Relaxed structures: Fm-3m Au(110) on P63/mcm Hf5Si3(10-11)

6 cells of Au(110) on 1 of Hf5Si3(10-11), with [001] along [1-210]; the film is strained by −0.1% and −4.6% in the plane and +4.1% along its normal. The learned potential PET-MAD placed the film on the substrate, for up to three pairs of terminations. DFT then relaxed up to 6 Å on each side of the interface, with the rest of the substrate held and the rest of the film rigid, and the same atoms of each slab alone.

The interface (Au48Hf30Si18), relaxed in r2SCAN+rVV10:
96
Lattice="7.8458 0 0 3.9229 8.7142 0 0 0 38.4" pbc="T T F"
Hf 2.992 3.621 7.185
Si 5.459 4.537 7.601
Hf 3.986 6.858 7.583
Hf 1.989 0.719 8.125
Si 7.102 0.679 8.062
Hf 7.868 3.343 8.15
Si 9.421 5.577 8.431
Hf 4.906 2.002 9.064
Hf 6.858 6.407 9.093
Si 2.373 2.799 9.7
Hf 3.924 5.123 9.795
Si 4.753 7.724 10.097
Hf 9.8 7.699 10.074
Hf 7.856 1.657 10.487
Si 6.316 3.942 10.51
Hf 2.929 0.316 11.183
Hf 8.822 4.673 11.175
Si 5.46 1.048 11.775
Hf 3.934 3.37 11.901
Si 3.068 5.991 12.249
Hf 5.873 5.981 12.235
Hf 3.923 8.598 12.598
Si 1.532 2.201 12.709
Hf 6.855 2.932 13.296
Hf 8.836 7.316 13.318
Si 6.314 8.047 13.905
Hf 3.92 1.664 14.047
Si 4.793 4.291 14.332
Hf 1.979 4.264 14.393
Hf 3.938 6.888 14.73
Si 6.313 0.501 14.814
Hf 1.009 1.214 15.405
Hf 6.892 5.576 15.435
Si 9.393 6.298 16.133
Hf 7.848 8.584 16.192
Hf 5.859 2.587 16.444
Si 3.08 2.501 16.583
Hf 3.934 5.074 16.832
Si 5.482 7.404 17.006
Hf 10.786 8.252 17.446
Hf 8.793 3.852 17.536
Si 6.242 4.737 18.07
Hf 1.863 0.855 18.541
Si 4.674 0.901 18.595
Hf 7.798 6.941 18.62
Si 10.175 5.81 18.706
Au 6.964 2.035 18.983
Hf 4.026 3.418 19.285
Hf 4.787 6.576 19.611
Au 1.475 2.981 20.176
Au 10.118 8.153 20.224
Au 6.925 4.824 20.412
Au 6.487 8.356 20.871
Au 2.584 5.371 21.067
Au 4.592 1.484 21.368
Au 8.011 1.05 21.717
Au 4.788 4.118 22.057
Au 8.334 6.771 22.147
Au 4.476 7.006 22.379
Au 8.342 3.839 22.525
Au 2.727 2.419 23.397
Au 10.187 8.347 23.55
Au 6.307 2.392 23.617
Au 6.508 8.387 23.693
Au 2.535 5.375 23.838
Au 6.436 5.481 23.835
Au 0.548 1.079 25.05
Au 4.46 1.056 25.211
Au 4.485 3.921 25.193
Au 4.448 6.939 25.248
Au 8.419 6.891 25.234
Au 8.405 3.894 25.271
Au 2.513 2.507 26.731
Au 6.436 2.507 26.731
Au 2.513 5.412 26.731
Au 6.436 5.412 26.731
Au 6.436 8.317 26.731
Au 10.359 8.317 26.731
Au 0.552 1.056 28.235
Au 4.474 1.056 28.235
Au 4.474 3.96 28.235
Au 8.397 3.96 28.235
Au 4.474 6.865 28.235
Au 8.397 6.865 28.235
Au 2.515 2.504 29.829
Au 6.438 2.504 29.829
Au 2.515 5.409 29.829
Au 6.438 5.409 29.829
Au 6.438 8.314 29.829
Au 10.36 8.314 29.829
Au 0.555 1.052 31.216
Au 4.478 1.052 31.216
Au 4.478 3.956 31.216
Au 8.401 3.956 31.216
Au 4.478 6.861 31.216
Au 8.401 6.861 31.216

The strained slab of Fm-3m Au(110) alone (Au48), relaxed in r2SCAN+rVV10:
48
Lattice="7.8458 0 0 3.9229 8.7142 0 0 0 24" pbc="T T F"
Au 2.535 2.486 6.784
Au 6.458 2.486 6.784
Au 2.535 5.39 6.784
Au 6.458 5.39 6.784
Au 6.458 8.295 6.784
Au 10.38 8.295 6.784
Au 0.573 1.033 8.161
Au 4.496 1.033 8.161
Au 4.496 3.938 8.161
Au 8.419 3.938 8.161
Au 4.496 6.843 8.161
Au 8.419 6.843 8.161
Au 2.534 2.486 9.74
Au 6.457 2.486 9.74
Au 2.534 5.39 9.74
Au 6.457 5.39 9.74
Au 6.457 8.295 9.74
Au 10.38 8.295 9.74
Au 0.573 1.033 11.214
Au 4.495 1.033 11.214
Au 4.495 3.938 11.214
Au 8.418 3.938 11.214
Au 4.495 6.843 11.214
Au 8.418 6.843 11.214
Au 2.534 2.486 12.766
Au 6.457 2.486 12.766
Au 2.534 5.39 12.766
Au 6.457 5.39 12.766
Au 6.457 8.295 12.766
Au 10.38 8.295 12.766
Au 0.572 1.034 14.271
Au 4.495 1.034 14.271
Au 4.495 3.939 14.271
Au 8.418 3.939 14.271
Au 4.495 6.843 14.271
Au 8.418 6.843 14.271
Au 2.535 2.482 15.864
Au 6.458 2.482 15.864
Au 2.535 5.387 15.864
Au 6.458 5.387 15.864
Au 6.458 8.292 15.864
Au 10.381 8.292 15.864
Au 0.576 1.03 17.251
Au 4.499 1.03 17.251
Au 4.499 3.934 17.251
Au 8.422 3.934 17.251
Au 4.499 6.839 17.251
Au 8.422 6.839 17.251

The interface (Au48Hf30Si18), relaxed in r2SCAN+rVV10:
96
Lattice="7.8458 0 0 3.9229 8.7142 0 0 0 38.4" pbc="T T F"
Si 6.973 0.913 7.155
Hf 1.746 0.545 7.445
Hf 7.725 3.494 7.446
Si 9.38 5.567 7.739
Hf 4.889 1.964 8.366
Hf 4.045 5.163 8.641
Hf 7.046 6.453 8.566
Si 2.353 2.86 8.68
Hf 9.903 7.758 9.16
Si 4.783 7.648 9.407
Hf 7.86 1.678 9.649
Si 6.295 3.981 9.666
Hf 2.921 0.349 10.351
Hf 8.817 4.658 10.392
Si 5.458 1.035 10.938
Hf 3.917 3.398 10.972
Si 3.105 6.023 11.295
Hf 5.877 5.96 11.431
Hf 3.911 8.633 11.785
Si 1.542 2.224 11.866
Hf 6.855 2.932 12.436
Hf 8.836 7.316 12.457
Si 6.314 8.047 13.044
Hf 3.923 1.65 13.156
Hf 1.981 4.27 13.51
Si 4.782 4.27 13.51
Hf 3.923 6.89 13.865
Si 6.309 0.5 13.978
Hf 0.993 1.235 14.577
Hf 6.873 5.575 14.578
Si 9.39 6.302 15.225
Hf 7.839 8.606 15.261
Hf 5.874 2.599 15.604
Si 3.094 2.527 15.685
Hf 3.931 5.152 16.021
Si 5.45 7.474 16.128
Hf 10.783 8.264 16.596
Hf 8.822 3.823 16.739
Si 6.309 4.635 17.323
Hf 7.819 6.936 17.46
Si 4.737 0.936 17.601
Hf 2.017 0.85 17.738
Si 10.178 5.745 18.122
Hf 3.898 3.421 18.285
Hf 6.836 2.165 18.742
Hf 4.885 6.505 18.835
Au 9.881 7.992 19.316
Si 1.439 2.905 19.366
Hf 7.869 5.128 19.687
Au 7.08 7.714 20.114
Au 0.646 0.258 20.168
Au 3.238 1.759 20.47
Au 5.516 4.104 20.45
Au 2.75 5.055 20.595
Au 6.233 1.281 21.274
Au 8.174 3.273 21.797
Au 4.747 6.576 21.77
Au 8.373 6.172 22.192
Au 4.16 0.162 22.515
Au 4.308 3.052 22.628
Au 2.018 1.738 23.528
Au 10.517 7.649 23.466
Au 2.366 4.703 23.586
Au 6.354 4.713 23.62
Au 6.521 1.819 23.915
Au 6.199 7.549 23.862
Au 4.302 6.072 25.166
Au 8.365 6.201 25.196
Au 0.457 0.301 25.306
Au 4.413 0.346 25.264
Au 4.359 3.251 25.338
Au 8.359 3.342 25.276
Au 2.434 1.806 26.785
Au 6.357 1.806 26.785
Au 2.434 4.71 26.785
Au 6.357 4.71 26.785
Au 6.357 7.615 26.785
Au 10.28 7.615 26.785
Au 0.473 0.354 28.289
Au 4.396 0.354 28.289
Au 4.396 3.259 28.289
Au 8.319 3.259 28.289
Au 4.396 6.163 28.289
Au 8.319 6.163 28.289
Au 2.436 1.802 29.882
Au 6.359 1.802 29.882
Au 2.436 4.707 29.882
Au 6.359 4.707 29.882
Au 6.359 7.612 29.882
Au 10.281 7.612 29.882
Au 0.477 0.35 31.269
Au 4.399 0.35 31.269
Au 4.399 3.255 31.269
Au 8.322 3.255 31.269
Au 4.399 6.159 31.269
Au 8.322 6.159 31.269

The interface (Au48Hf30Si18), relaxed in r2SCAN+rVV10:
96
Lattice="7.8458 0 0 3.9229 8.7142 0 0 0 38.4" pbc="T T F"
Hf 8.03 5.395 7.048
Si 6.276 7.331 7.325
Hf 2.909 3.691 7.957
Hf 8.661 8.136 8.11
Hf 3.805 6.84 8.213
Si 5.504 4.614 8.256
Si 7.007 0.642 8.891
Hf 1.93 0.699 8.884
Hf 7.842 3.335 9.042
Si 9.386 5.665 9.293
Hf 4.897 2.039 9.903
Hf 6.872 6.366 9.966
Si 2.373 2.779 10.5
Hf 3.935 5.095 10.536
Si 4.729 7.722 10.87
Hf 9.818 7.672 11.002
Hf 7.847 1.648 11.307
Si 6.313 3.927 11.386
Hf 2.922 0.321 11.98
Hf 8.83 4.651 12.002
Si 5.455 1.041 12.596
Hf 3.923 3.358 12.707
Si 3.064 5.978 13.062
Hf 5.865 5.978 13.062
Hf 3.923 8.598 13.417
Si 1.532 2.201 13.528
Hf 6.867 2.952 14.127
Hf 8.82 7.287 14.146
Hf 3.932 1.629 14.82
Si 6.297 8.032 14.753
Hf 1.98 4.277 15.196
Si 4.781 4.26 15.211
Si 6.319 0.488 15.64
Hf 3.912 6.853 15.566
Hf 0.995 1.237 16.229
Hf 6.874 5.551 16.329
Si 9.37 6.318 16.884
Hf 7.861 8.61 16.989
Si 3.059 2.567 17.211
Hf 5.828 2.564 17.277
Si 5.49 7.493 17.725
Hf 3.968 5.112 17.816
Hf 10.776 8.211 18.295
Hf 8.886 3.925 18.35
Si 6.349 4.574 18.943
Hf 1.966 0.93 19.282
Si 4.783 0.867 19.347
Hf 7.779 6.884 19.323
Au 7.21 1.994 19.705
Au 3.798 3.184 19.847
Au 10.305 5.856 19.972
Au 3.962 8.088 20.887
Au 7.736 4.652 21.013
Au 3.661 0.094 21.376
Au 1.357 1.563 21.948
Au 2.334 4.087 22.137
Au 5.942 6.698 22.136
Au 6.02 1.235 22.244
Au 5.347 3.936 22.16
Au 9.617 7.003 22.391
Au 3.764 2.342 23.743
Au 7.764 5.412 23.795
Au 3.873 5.611 23.807
Au 3.947 8.428 23.795
Au 7.692 2.68 23.9
Au 7.691 8.289 24.018
Au 1.927 4.023 25.233
Au 1.829 1.146 25.342
Au 5.793 1.099 25.301
Au 5.706 4.018 25.294
Au 5.768 6.889 25.384
Au 9.745 6.901 25.36
Au 3.819 2.563 26.856
Au 7.742 2.563 26.856
Au 3.819 5.468 26.856
Au 7.742 5.468 26.856
Au 3.819 8.373 26.856
Au 7.742 8.373 26.856
Au 1.858 1.111 28.361
Au 5.781 1.111 28.361
Au 1.858 4.016 28.361
Au 5.781 4.016 28.361
Au 5.781 6.921 28.361
Au 9.704 6.921 28.361
Au 3.821 2.56 29.954
Au 7.744 2.56 29.954
Au 3.821 5.465 29.954
Au 7.744 5.465 29.954
Au 3.821 8.37 29.954
Au 7.744 8.37 29.954
Au 1.862 1.107 31.341
Au 5.785 1.107 31.341
Au 1.862 4.012 31.341
Au 5.785 4.012 31.341
Au 5.785 6.917 31.341
Au 9.707 6.917 31.341
